Relaxed structures from a DFT study of these cases:
- a 2-atom Ag cluster on bare TaC(100)
- a single Ag adatom on bare TaC(100)
- a 3-atom Ag cluster on bare TaC(100)
- a 4-atom Ag cluster on bare TaC(100)
- a 5-atom Ag cluster on bare TaC(100)
- a 6-atom Ag cluster on bare TaC(100)

They can include metastable forms and reference structures, such as a clean host or a free molecule. Learned potentials proposed many of the starting structures, and made any amorphous part.

A slab (Ag6C52Ta52), relaxed in RPBE with the first 52 atoms held:
110
Lattice="11.3545 0 0 0 11.3545 0 0 0 25.2" pbc="T T F"
C 0 0 2
Ta 2.184 0.437 2
C 4.367 0.873 2
Ta 6.551 1.31 2
C 8.734 1.747 2
Ta 10.918 2.184 2
C 1.747 2.62 2
Ta 3.93 3.057 2
C 6.114 3.494 2
Ta 8.298 3.93 2
C 10.481 4.367 2
Ta 1.31 4.804 2
C 3.494 5.24 2
Ta 5.677 5.677 2
C 7.861 6.114 2
Ta 10.044 6.551 2
C 0.873 6.987 2
Ta 3.057 7.424 2
C 5.24 7.861 2
Ta 7.424 8.298 2
C 9.608 8.734 2
Ta 0.437 9.171 2
C 2.62 9.608 2
Ta 4.804 10.044 2
C 6.987 10.481 2
Ta 9.171 10.918 2
Ta 0 0 4.227
C 2.184 0.437 4.227
Ta 4.367 0.873 4.227
C 6.551 1.31 4.227
Ta 8.734 1.747 4.227
C 10.918 2.184 4.227
Ta 1.747 2.62 4.227
C 3.93 3.057 4.227
Ta 6.114 3.494 4.227
C 8.298 3.93 4.227
Ta 10.481 4.367 4.227
C 1.31 4.804 4.227
Ta 3.494 5.24 4.227
C 5.677 5.677 4.227
Ta 7.861 6.114 4.227
C 10.044 6.551 4.227
Ta 0.873 6.987 4.227
C 3.057 7.424 4.227
Ta 5.24 7.861 4.227
C 7.424 8.298 4.227
Ta 9.608 8.734 4.227
C 0.437 9.171 4.227
Ta 2.62 9.608 4.227
C 4.804 10.044 4.227
Ta 6.987 10.481 4.227
C 9.171 10.918 4.227
Ta 10.931 2.201 6.446
Ta 8.298 3.93 6.437
Ta 5.664 5.66 6.446
Ta 7.429 8.293 6.426
Ta 0.442 9.157 6.437
Ta 4.799 10.058 6.437
Ta 9.166 10.922 6.426
C 0.002 0.002 6.498
Ta 2.197 0.457 6.452
C 4.363 0.876 6.51
Ta 6.529 1.321 6.455
C 8.732 1.75 6.505
C 1.748 2.625 6.506
Ta 3.92 3.059 6.468
C 6.111 3.493 6.524
C 10.484 4.368 6.524
Ta 1.321 4.802 6.468
C 3.493 5.236 6.507
C 7.863 6.111 6.505
Ta 10.066 6.54 6.455
C 0.877 6.984 6.51
Ta 3.043 7.404 6.451
C 5.239 7.859 6.497
C 9.611 8.734 6.502
C 2.62 9.608 6.5
C 6.984 10.482 6.502
Ta 11.349 -0.001 8.595
Ta 8.737 1.744 8.604
Ta 7.858 6.117 8.604
Ta 5.246 7.862 8.595
Ta 9.606 8.742 8.602
Ta 2.62 9.607 8.599
Ta 6.989 10.473 8.602
Ta 4.367 0.86 8.672
Ta 1.731 2.61 8.679
C 3.924 3.061 8.709
Ta 6.121 3.506 8.667
Ta 10.473 4.354 8.667
C 1.317 4.8 8.709
Ta 3.509 5.251 8.679
Ta 0.874 7.001 8.672
C 2.171 0.414 8.805
C 6.569 1.294 8.8
C 10.902 2.173 8.778
C 8.297 3.93 8.794
C 5.693 5.688 8.778
C 10.026 6.567 8.8
C 3.07 7.446 8.804
C 7.424 8.298 8.793
C 0.433 9.18 8.777
C 4.807 10.035 8.777
C 9.171 10.917 8.793
Ag 5.704 1.724 11.197
Ag 10.885 6.132 11.194
Ag 2.822 1.482 11.26
Ag 1.152 3.808 11.343
Ag 4.078 4.043 11.34
Ag 2.411 6.37 11.263

A slab (Ag6C52Ta52), relaxed in PBEsol with the first 52 atoms held:
110
Lattice="11.3545 0 0 0 11.3545 0 0 0 25.2" pbc="T T F"
C 0 0 2
Ta 2.184 0.437 2
C 4.367 0.873 2
Ta 6.551 1.31 2
C 8.734 1.747 2
Ta 10.918 2.184 2
C 1.747 2.62 2
Ta 3.93 3.057 2
C 6.114 3.494 2
Ta 8.298 3.93 2
C 10.481 4.367 2
Ta 1.31 4.804 2
C 3.494 5.24 2
Ta 5.677 5.677 2
C 7.861 6.114 2
Ta 10.044 6.551 2
C 0.873 6.987 2
Ta 3.057 7.424 2
C 5.24 7.861 2
Ta 7.424 8.298 2
C 9.608 8.734 2
Ta 0.437 9.171 2
C 2.62 9.608 2
Ta 4.804 10.044 2
C 6.987 10.481 2
Ta 9.171 10.918 2
Ta 0 0 4.227
C 2.184 0.437 4.227
Ta 4.367 0.873 4.227
C 6.551 1.31 4.227
Ta 8.734 1.747 4.227
C 10.918 2.184 4.227
Ta 1.747 2.62 4.227
C 3.93 3.057 4.227
Ta 6.114 3.494 4.227
C 8.298 3.93 4.227
Ta 10.481 4.367 4.227
C 1.31 4.804 4.227
Ta 3.494 5.24 4.227
C 5.677 5.677 4.227
Ta 7.861 6.114 4.227
C 10.044 6.551 4.227
Ta 0.873 6.987 4.227
C 3.057 7.424 4.227
Ta 5.24 7.861 4.227
C 7.424 8.298 4.227
Ta 9.608 8.734 4.227
C 0.437 9.171 4.227
Ta 2.62 9.608 4.227
C 4.804 10.044 4.227
Ta 6.987 10.481 4.227
C 9.171 10.918 4.227
Ta 2.197 0.456 6.408
Ta 6.527 1.321 6.414
Ta 10.929 2.2 6.4
Ta 3.921 3.057 6.417
Ta 8.297 3.93 6.395
Ta 1.319 4.804 6.417
Ta 5.666 5.66 6.4
Ta 10.068 6.54 6.415
Ta 3.043 7.405 6.407
Ta 7.43 8.293 6.387
Ta 0.442 9.156 6.394
Ta 4.799 10.059 6.395
Ta 9.165 10.922 6.387
C 0.002 0.001 6.457
C 4.362 0.876 6.459
C 8.731 1.75 6.464
C 1.747 2.626 6.451
C 6.112 3.493 6.477
C 10.483 4.367 6.477
C 3.494 5.235 6.451
C 7.864 6.111 6.464
C 0.878 6.985 6.459
C 5.239 7.86 6.457
C 9.611 8.733 6.461
C 2.62 9.608 6.461
C 6.984 10.482 6.461
Ta 8.737 1.743 8.53
Ta 7.858 6.118 8.53
Ta 5.245 7.862 8.521
Ta 9.606 8.742 8.527
Ta 2.62 9.607 8.527
Ta 6.989 10.473 8.527
Ta 11.349 11.353 8.521
Ta 4.363 0.852 8.576
Ta 1.727 2.61 8.572
C 3.922 3.064 8.62
Ta 6.123 3.515 8.582
Ta 10.472 4.346 8.582
C 1.319 4.797 8.62
Ta 3.513 5.252 8.573
Ta 0.878 7.008 8.576
C 2.17 0.415 8.726
C 6.568 1.294 8.722
C 10.9 2.171 8.689
C 8.297 3.93 8.702
C 5.694 5.69 8.689
C 10.026 6.567 8.722
C 3.07 7.446 8.725
C 7.424 8.299 8.699
C 0.433 9.181 8.687
C 4.808 10.034 8.687
C 9.171 10.916 8.699
Ag 5.63 1.792 10.934
Ag 10.959 6.064 10.932
Ag 2.824 1.544 10.996
Ag 2.408 6.305 10.999
Ag 1.21 3.842 11.087
Ag 4.018 4.008 11.085

A slab (Ag6C52Ta52), relaxed in RPBE with the first 52 atoms held:
110
Lattice="11.3545 0 0 0 11.3545 0 0 0 25.2" pbc="T T F"
C 0 0 2
Ta 2.184 0.437 2
C 4.367 0.873 2
Ta 6.551 1.31 2
C 8.734 1.747 2
Ta 10.918 2.184 2
C 1.747 2.62 2
Ta 3.93 3.057 2
C 6.114 3.494 2
Ta 8.298 3.93 2
C 10.481 4.367 2
Ta 1.31 4.804 2
C 3.494 5.24 2
Ta 5.677 5.677 2
C 7.861 6.114 2
Ta 10.044 6.551 2
C 0.873 6.987 2
Ta 3.057 7.424 2
C 5.24 7.861 2
Ta 7.424 8.298 2
C 9.608 8.734 2
Ta 0.437 9.171 2
C 2.62 9.608 2
Ta 4.804 10.044 2
C 6.987 10.481 2
Ta 9.171 10.918 2
Ta 0 0 4.227
C 2.184 0.437 4.227
Ta 4.367 0.873 4.227
C 6.551 1.31 4.227
Ta 8.734 1.747 4.227
C 10.918 2.184 4.227
Ta 1.747 2.62 4.227
C 3.93 3.057 4.227
Ta 6.114 3.494 4.227
C 8.298 3.93 4.227
Ta 10.481 4.367 4.227
C 1.31 4.804 4.227
Ta 3.494 5.24 4.227
C 5.677 5.677 4.227
Ta 7.861 6.114 4.227
C 10.044 6.551 4.227
Ta 0.873 6.987 4.227
C 3.057 7.424 4.227
Ta 5.24 7.861 4.227
C 7.424 8.298 4.227
Ta 9.608 8.734 4.227
C 0.437 9.171 4.227
Ta 2.62 9.608 4.227
C 4.804 10.044 4.227
Ta 6.987 10.481 4.227
C 9.171 10.918 4.227
Ta 10.928 2.18 6.437
Ta 8.292 3.928 6.427
Ta 1.319 4.794 6.441
Ta 5.676 5.666 6.437
Ta 10.044 6.552 6.43
Ta 3.057 7.426 6.421
Ta 7.423 8.303 6.428
Ta 0.447 9.177 6.442
Ta 9.169 10.917 6.422
C 0.001 0 6.528
Ta 2.191 0.445 6.462
C 4.365 0.875 6.481
Ta 6.542 1.316 6.459
C 8.735 1.746 6.519
C 1.749 2.62 6.504
Ta 3.929 3.047 6.463
C 6.114 3.492 6.524
C 10.483 4.366 6.501
C 3.495 5.239 6.526
C 7.861 6.114 6.498
C 0.875 6.986 6.499
C 5.24 7.861 6.519
C 9.61 8.736 6.499
C 2.619 9.608 6.523
Ta 4.793 10.05 6.458
C 6.985 10.482 6.528
Ta 4.352 0.883 8.603
Ta 8.751 1.748 8.621
Ta 10.476 4.369 8.6
Ta 3.491 5.255 8.638
Ta 7.867 6.122 8.598
Ta 0.868 6.978 8.599
Ta 5.249 7.846 8.619
Ta 9.613 8.73 8.599
Ta 7.004 10.47 8.647
Ta 11.342 11.349 8.64
C 2.19 0.452 8.746
Ta 1.726 2.635 8.667
C 3.923 3.046 8.744
Ta 6.138 3.519 8.667
Ta 2.606 9.576 8.664
C 6.567 1.307 8.753
C 10.907 2.189 8.79
C 8.305 3.936 8.796
C 1.303 4.816 8.783
C 5.684 5.685 8.791
C 10.046 6.552 8.791
C 3.053 7.418 8.8
C 7.427 8.289 8.799
C 0.426 9.162 8.785
C 4.808 10.029 8.754
C 9.176 10.915 8.803
Ag 6.295 1.345 11.059
Ag 4.288 3.393 11.076
Ag 4.688 10.279 11.062
Ag 2.013 11.323 11.083
Ag 1.644 2.684 11.768
Ag 4.006 1.118 12.689

A slab (Ag6C52Ta52), relaxed in PBEsol with the first 52 atoms held:
110
Lattice="11.3545 0 0 0 11.3545 0 0 0 25.2" pbc="T T F"
C 0 0 2
Ta 2.184 0.437 2
C 4.367 0.873 2
Ta 6.551 1.31 2
C 8.734 1.747 2
Ta 10.918 2.184 2
C 1.747 2.62 2
Ta 3.93 3.057 2
C 6.114 3.494 2
Ta 8.298 3.93 2
C 10.481 4.367 2
Ta 1.31 4.804 2
C 3.494 5.24 2
Ta 5.677 5.677 2
C 7.861 6.114 2
Ta 10.044 6.551 2
C 0.873 6.987 2
Ta 3.057 7.424 2
C 5.24 7.861 2
Ta 7.424 8.298 2
C 9.608 8.734 2
Ta 0.437 9.171 2
C 2.62 9.608 2
Ta 4.804 10.044 2
C 6.987 10.481 2
Ta 9.171 10.918 2
Ta 0 0 4.227
C 2.184 0.437 4.227
Ta 4.367 0.873 4.227
C 6.551 1.31 4.227
Ta 8.734 1.747 4.227
C 10.918 2.184 4.227
Ta 1.747 2.62 4.227
C 3.93 3.057 4.227
Ta 6.114 3.494 4.227
C 8.298 3.93 4.227
Ta 10.481 4.367 4.227
C 1.31 4.804 4.227
Ta 3.494 5.24 4.227
C 5.677 5.677 4.227
Ta 7.861 6.114 4.227
C 10.044 6.551 4.227
Ta 0.873 6.987 4.227
C 3.057 7.424 4.227
Ta 5.24 7.861 4.227
C 7.424 8.298 4.227
Ta 9.608 8.734 4.227
C 0.437 9.171 4.227
Ta 2.62 9.608 4.227
C 4.804 10.044 4.227
Ta 6.987 10.481 4.227
C 9.171 10.918 4.227
Ta 2.188 0.446 6.415
C 4.364 0.875 6.433
Ta 6.543 1.315 6.416
Ta 10.929 2.179 6.397
Ta 3.929 3.049 6.416
Ta 8.293 3.927 6.386
Ta 1.321 4.793 6.399
Ta 5.677 5.666 6.395
Ta 10.044 6.552 6.388
Ta 3.057 7.425 6.382
Ta 7.423 8.304 6.388
Ta 0.447 9.177 6.399
Ta 4.792 10.05 6.416
Ta 9.168 10.917 6.384
C 0 0 6.481
C 8.735 1.746 6.474
C 1.748 2.62 6.458
C 6.115 3.493 6.475
C 10.483 4.367 6.459
C 3.496 5.239 6.48
C 7.861 6.114 6.455
C 0.874 6.985 6.456
C 5.241 7.86 6.474
C 9.61 8.736 6.456
C 2.619 9.608 6.474
C 6.984 10.482 6.482
Ta 4.347 0.887 8.517
Ta 8.755 1.75 8.545
Ta 10.474 4.37 8.524
Ta 7.868 6.124 8.52
Ta 0.866 6.977 8.522
Ta 5.252 7.843 8.543
Ta 9.613 8.729 8.522
C 2.187 0.455 8.634
C 6.574 1.308 8.648
Ta 1.718 2.64 8.587
C 3.919 3.046 8.634
Ta 6.149 3.525 8.58
Ta 3.49 5.26 8.559
Ta 2.604 9.563 8.578
C 4.809 10.021 8.648
Ta 7.008 10.468 8.569
Ta 11.336 11.347 8.56
C 10.907 2.189 8.702
C 8.306 3.937 8.702
C 1.303 4.818 8.696
C 5.686 5.684 8.7
C 10.046 6.552 8.697
C 3.053 7.417 8.705
C 7.428 8.29 8.705
C 0.426 9.161 8.694
C 9.176 10.914 8.708
Ag 2.087 0.045 10.804
Ag 6.24 1.326 10.813
Ag 4.257 3.303 10.806
Ag 4.68 10.333 10.812
Ag 1.714 2.645 11.513
Ag 4.003 1.12 12.361
